Relaxed crystal structures

Li2NiSi (P42/mmc), relaxed in r2SCAN:
{"group": "P4_2/mmc", "cell": {"a": 4.039, "c": 5.583}, "sites": [["Li", "2c", 0, 0.5, 0], ["Li", "2e", 0, 0, 0.25], ["Ni", "2d", 0, 0.5, 0.5], ["Si", "2f", 0.5, 0.5, 0.25]]}

Li8NiPd3Si4 (P-43m), relaxed in r2SCAN:
{"group": "P-43m", "cell": {"a": 5.847}, "sites": [["Ni", "1a", 0, 0, 0], ["Pd", "3c", 0, 0.5, 0.5], ["Si", "4e", 0.2398, 0.2398, 0.2398], ["Li", "1b", 0.5, 0.5, 0.5], ["Li", "3d", 0.5, 0, 0], ["Li", "4e", 0.7554, 0.7554, 0.7554]]}

Li2PdSi (P42/mmc), relaxed in r2SCAN:
{"group": "P4_2/mmc", "cell": {"a": 4.215, "c": 5.808}, "sites": [["Li", "2c", 0, 0.5, 0], ["Li", "2e", 0, 0, 0.25], ["Pd", "2d", 0, 0.5, 0.5], ["Si", "2f", 0.5, 0.5, 0.25]]}

Li2PdSi (R-3m), relaxed in r2SCAN:
{"group": "R-3m", "cell": {"a": 4.167, "c": 21.075}, "sites": [["Si", "6c", 0, 0, 0.0645], ["Li", "6c", 0, 0, 0.1888], ["Li", "6c", 0, 0, 0.3104], ["Pd", "6c", 0, 0, 0.4284]]}

Li2PdSi (P63/mmc), relaxed in r2SCAN:
{"group": "P6_3/mmc", "cell": {"a": 4.1, "c": 8.561}, "sites": [["Pd", "2b", 0, 0, 0.25], ["Si", "2c", "1/3", "2/3", 0.25], ["Li", "4f", "1/3", "2/3", 0.583]]}
